Relaxed structures: Hg0.0625Cd0.9375S/Hg0.375Zn0.625Se on Hg0.0625Cd0.9375S(001)

Each layer is strained to the substrate's lattice, and an alloy is one quasirandom cell.

Bulk Hg0.375Zn0.625Se, strained in its (001) plane (Hg0.375Zn0.625Se), relaxed in r2SCAN+rVV10:
{"group": "Pm", "cell": {"a": 8.296, "b": 8.296, "c": 11.597, "beta": 90.0}, "sites": [["Hg", "1a", 0.5068, 0, 0.5722], ["Hg", "1a", 0.9892, 0, 0.5682], ["Hg", "1a", 0.9977, 0, 0.0564], ["Hg", "1b", 0.9866, 0.5, 0.5653], ["Hg", "2c", 0.2581, 0.256, 0.3039], ["Se", "1a", 0.2496, 0, 0.438], ["Se", "1a", 0.2664, 0, 0.9308], ["Se", "1a", 0.7344, 0, 0.9259], ["Se", "1a", 0.7475, 0, 0.418], ["Se", "1b", 0.2504, 0.5, 0.943], ["Se", "1b", 0.2625, 0.5, 0.4507], ["Se", "1b", 0.7297, 0.5, 0.4296], ["Se", "1b", 0.7506, 0.5, 0.9376], ["Se", "2c", 0.5021, 0.2665, 0.6987], ["Se", "2c", 0.5167, 0.2502, 0.1716], ["Se", "2c", 0.9865, 0.2659, 0.1845], ["Se", "2c", 0.9996, 0.2507, 0.71], ["Zn", "1a", 0.5043, 0, 0.0566], ["Zn", "1b", 0.5034, 0.5, 0.5687], ["Zn", "1b", 0.5042, 0.5, 0.0562], ["Zn", "1b", 0.9963, 0.5, 0.0571], ["Zn", "2c", 0.2547, 0.255, 0.819], ["Zn", "2c", 0.7459, 0.2539, 0.307], ["Zn", "2c", 0.7467, 0.2547, 0.8182]]}

A superlattice of the two layers (22 Cd, 11 Hg, 24 S, 24 Se and 15 Zn atoms), relaxed in r2SCAN:
96
Lattice="8.2958 0 0 0 8.2958 0 0 0 34.9947" pbc="T T T"
Cd 0 4.235 0.717
Hg 0 8.197 0.69
Cd 4.148 8.186 0.711
Cd 4.148 4.218 0.774
S 2.058 4.185 2.208
S 6.238 4.185 2.208
S 2.084 8.249 2.199
S 6.211 8.249 2.199
Cd 2.071 2.065 3.618
Cd 6.225 2.064 3.618
Cd 2.069 6.221 3.72
Cd 6.227 6.221 3.72
S 0 2.073 5.101
S 4.148 2.075 5.097
S 0 6.22 5.174
S 4.148 6.219 5.168
Cd 0 0.023 6.597
Cd 4.148 0.021 6.595
Cd 0 4.122 6.603
Cd 4.148 4.124 6.601
S 2.073 0.006 8.061
S 6.223 0.006 8.061
S 2.074 4.146 8.07
S 6.221 4.146 8.071
Cd 2.07 2.071 9.531
Cd 6.225 2.071 9.531
Cd 2.07 6.23 9.528
Cd 6.226 6.23 9.528
S 0 2.09 10.996
S 4.148 2.059 10.984
S 0 6.217 11.008
S 4.148 6.244 10.995
Cd 4.148 4.145 12.414
Hg 0 0.013 12.493
Cd 4.148 0.01 12.478
Cd 0 4.146 12.487
S 2.1 4.129 13.91
S 6.195 4.129 13.91
S 2.094 0.032 13.979
S 6.201 0.032 13.979
Cd 2.102 6.205 15.362
Cd 6.193 6.205 15.362
Cd 2.105 2.107 15.45
Cd 6.19 2.107 15.45
S 0 6.101 16.766
S 0 2.203 16.877
S 4.148 6.229 16.871
S 4.148 2.077 16.986
Zn 0 4.193 18.098
Zn 4.148 4.192 18.115
Zn 4.148 8.258 18.11
Hg 0 8.264 18.195
Se 2.075 4.292 19.45
Se 6.221 4.292 19.45
Se 2.225 8.184 19.615
Se 6.071 8.184 19.615
Hg 2.126 2.157 20.985
Hg 6.17 2.157 20.985
Zn 2.108 6.182 21.022
Zn 6.187 6.182 21.022
Se 0 6.196 22.313
Se 4.148 6.056 22.448
Se 0 2.06 22.537
Se 4.148 2.178 22.69
Hg 4.148 8.185 24.024
Hg 0 4.189 24.097
Zn 4.148 4.178 24.057
Hg 0 8.2 24.057
Se 2.213 4.166 25.562
Se 6.083 4.166 25.562
Se 2.08 8.293 25.701
Se 6.216 8.293 25.701
Zn 2.12 2.118 26.963
Zn 6.176 2.118 26.963
Zn 2.118 6.192 26.954
Zn 6.178 6.192 26.954
Se 0 2.221 28.246
Se 0 6.078 28.193
Se 4.148 6.221 28.347
Se 4.148 2.079 28.402
Zn 0 4.181 29.722
Zn 4.148 4.178 29.726
Hg 0 8.279 29.672
Zn 4.148 8.267 29.727
Se 2.072 4.268 31.068
Se 6.225 4.268 31.068
Se 2.185 8.189 31.176
Se 6.111 8.189 31.176
Hg 2.1 2.119 32.608
Hg 6.196 2.119 32.608
Zn 2.1 6.196 32.601
Zn 6.196 6.196 32.601
Se 0 6.194 33.924
Se 4.148 6.175 33.987
Se 0 2.088 34.209
Se 4.148 2.079 34.274
